Relaxed surfaces of Cs2MgGeTe4 (Fddd)

Miller indices refer to the conventional cell with roughly a = 6.8 Å, b = 14.9 Å, c = 25.8 Å. A slab's termination, or an adsorbate's site, needn't be the most stable one. Unless it was free, the lattice is the bulk crystal's, which may come from another functional.

A (011) slab (8 Cs, 4 Ge, 4 Mg and 16 Te atoms), relaxed in r2SCAN+rVV10:
32
Lattice="6.7665 0 0 0 14.8463 0 0 0 27.5798" pbc="T T F"
Cs 5.975 6.123 8.412
Cs 4.175 13.547 8.412
Te 4.39 2.567 8.513
Te 5.76 9.99 8.513
Te 2.688 7.308 10.034
Te 0.695 14.731 10.034
Ge 5.919 1.928 10.509
Mg 2.51 1.964 10.469
Mg 0.873 9.387 10.469
Ge 4.231 9.351 10.509
Te 0.671 3.955 11.133
Te 2.712 11.378 11.133
Te 4.342 1.264 12.472
Te 5.808 8.687 12.472
Cs 4.176 5.199 12.981
Cs 5.974 12.622 12.981
Cs 0.793 2.171 14.599
Cs 2.591 9.594 14.599
Te 0.959 6.105 15.108
Te 2.425 13.529 15.108
Te 4.055 3.414 16.447
Te 6.095 10.837 16.447
Ge 2.536 5.442 17.07
Mg 5.893 5.405 17.11
Mg 4.257 12.828 17.11
Ge 0.848 12.865 17.07
Te 6.071 0.062 17.546
Te 4.079 7.485 17.546
Te 1.006 4.802 19.067
Te 2.377 12.225 19.067
Cs 2.592 1.246 19.168
Cs 0.791 8.669 19.168

A (001) slab (4 Cs, 2 Ge, 2 Mg and 8 Te atoms), relaxed in r2SCAN+rVV10:
16
Lattice="6.7665 0 0 3.3833 7.4366 0 0 0 26.1448" pbc="T T F"
Cs 4.229 5.577 8.16
Te 4.371 0.429 8.336
Te 7.471 3.289 8.336
Ge 5.921 1.859 9.844
Mg 2.537 1.859 9.874
Te 0.685 0.394 11.366
Te 4.39 3.324 11.366
Cs 7.612 5.577 11.541
Cs 5.921 1.859 14.604
Te 2.376 4.113 14.779
Te 6.082 7.042 14.779
Mg 4.229 5.577 16.27
Ge 7.612 5.577 16.301
Te 6.062 4.148 17.809
Te 9.162 7.007 17.809
Cs 2.537 1.859 17.985

A (012) slab (12 Cs, 6 Ge, 6 Mg and 24 Te atoms), relaxed in r2SCAN+rVV10 with the first 26 atoms held:
48
Lattice="6.7665 0 0 3.3833 19.6551 0 0 0 32.7315" pbc="T T F"
Ge 4.229 17.494 12.72
Mg 7.612 17.494 12.72
Te 2.685 15.404 12.932
Te 4.377 10.387 13.052
Cs 2.537 1.744 13.887
Cs 4.229 6.575 13.983
Te 5.773 17.587 14.818
Te 7.464 12.57 14.938
Mg 2.537 10.48 15.15
Ge 5.921 10.48 15.15
Te 7.464 8.39 15.363
Te 5.773 3.373 15.483
Cs 4.229 14.386 16.317
Cs 9.304 19.216 16.414
Te 4.377 10.574 17.249
Te 2.685 5.556 17.369
Mg 0.846 3.466 17.581
Ge 4.229 3.466 17.581
Te 2.685 1.376 17.794
Te 7.76 16.014 17.913
Cs 5.921 7.372 18.748
Cs 7.612 12.202 18.845
Te 5.773 3.56 19.68
Te 4.081 18.197 19.8
Mg 5.921 16.108 20.012
Ge 9.304 16.108 20.012
Te 0.975 4.848 8.251
Cs 0.772 1.122 9.254
Te 4.067 6.935 10.184
Ge 2.523 4.838 10.291
Mg 5.881 4.818 10.284
Te 4.05 2.728 10.51
Te 5.77 17.437 10.641
Cs 7.54 8.528 11.37
Cs 5.909 13.789 11.716
Te 0.976 4.889 12.411
Te 9.451 19.59 12.567
Te 4.082 14.012 20.164
Te 2.408 9.057 20.32
Cs 4.241 0.158 21.016
Cs 2.61 5.418 21.362
Te 7.763 16.164 22.091
Te 6.1 11.219 22.222
Mg 4.269 9.129 22.448
Ge 7.627 9.109 22.44
Te 6.083 7.011 22.548
Cs 2.611 12.824 23.477
Te 2.408 9.099 24.481

A (013) slab (12 Cs, 6 Ge, 6 Mg and 24 Te atoms), relaxed in r2SCAN+rVV10:
48
Lattice="6.7665 0 0 0 25.7457 0 0 0 27.8897" pbc="T T F"
Te 4.373 6.112 8.176
Te 2.393 18.985 8.176
Te 0.687 8.515 9.717
Te 6.08 21.388 9.717
Cs 4.153 2.745 10.002
Cs 2.613 15.618 10.002
Mg 2.504 6.459 10.172
Ge 5.911 6.47 10.193
Ge 0.855 19.343 10.193
Mg 4.262 19.332 10.172
Cs 4.147 10.254 10.5
Cs 2.619 23.126 10.5
Te 0.684 4.445 10.811
Te 6.083 17.317 10.811
Te 1.087 12.457 11.892
Te 5.679 25.33 11.892
Te 4.359 6.862 12.263
Te 2.407 19.735 12.263
Te 2.609 2.042 13.471
Cs 0.83 8.773 13.538
Te 4.158 14.915 13.471
Cs 5.936 21.646 13.538
Ge 2.636 12.865 13.945
Mg 5.999 12.865 13.945
Mg 0.768 25.738 13.945
Ge 4.131 25.738 13.945
Cs 5.936 4.084 14.351
Te 4.158 10.816 14.419
Cs 0.83 16.957 14.351
Te 2.609 23.688 14.419
Te 2.407 5.996 15.626
Te 4.359 18.868 15.626
Te 5.679 0.4 15.997
Te 1.087 13.273 15.997
Te 6.083 8.413 17.078
Te 0.684 21.286 17.078
Cs 2.619 2.604 17.39
Cs 4.147 15.477 17.39
Ge 0.855 6.388 17.696
Mg 4.262 6.398 17.718
Mg 2.504 19.271 17.718
Ge 5.911 19.26 17.696
Cs 2.613 10.112 17.888
Cs 4.153 22.985 17.888
Te 6.08 4.342 18.172
Te 0.687 17.215 18.172
Te 2.393 6.745 19.714
Te 4.373 19.618 19.714

A (021) slab (12 Cs, 6 Ge, 6 Mg and 24 Te atoms), relaxed in r2SCAN+rVV10 with the first 20 atoms held:
48
Lattice="6.7665 0 0 3.3833 26.7534 0 0 0 28.93" pbc="T T F"
Cs 7.612 19.479 12.25
Te 6.069 13.044 12.611
Te 4.081 9.575 12.748
Cs 2.537 3.14 13.108
Te 7.76 23.183 13.548
Te 0.994 6.641 13.596
Mg 4.229 14.912 13.572
Ge 7.612 14.912 13.572
Cs 9.304 26.685 14.036
Te 4.081 20.249 14.397
Te 6.069 16.78 14.533
Cs 7.612 10.345 14.894
Te 5.773 3.635 15.334
Te 2.389 13.846 15.382
Mg 5.921 22.117 15.358
Ge 9.304 22.117 15.358
Cs 4.229 7.136 15.822
Te 2.685 0.701 16.182
Te 4.081 23.985 16.319
Cs 2.537 17.55 16.68
Te 2.363 1.559 8.233
Cs 0.797 5 8.861
Te 9.477 25.399 9.112
Mg 4.241 0.515 9.943
Ge 0.854 0.517 10.03
Te 7.754 8.749 9.965
Cs 2.541 12.2 10.578
Te 4.077 5.829 10.824
Te 6.063 2.345 11.067
Cs 4.274 23.074 11.507
Ge 2.537 7.699 11.765
Mg 5.913 7.7 11.76
Te 2.395 15.975 11.783
Te 5.821 26.308 11.907
Te 4.329 10.721 17.023
Te 7.755 21.054 17.147
Mg 0.854 2.576 17.17
Ge 4.229 2.577 17.165
Cs 5.875 13.955 17.423
Te 7.47 7.931 17.863
Te 2.689 4.447 18.106
Cs 7.609 24.83 18.352
Ge 5.912 9.759 18.9
Te 5.779 1.527 18.965
Mg 2.525 9.761 18.987
Te 7.439 11.631 19.818
Cs 5.97 5.276 20.069
Te 4.404 8.717 20.697
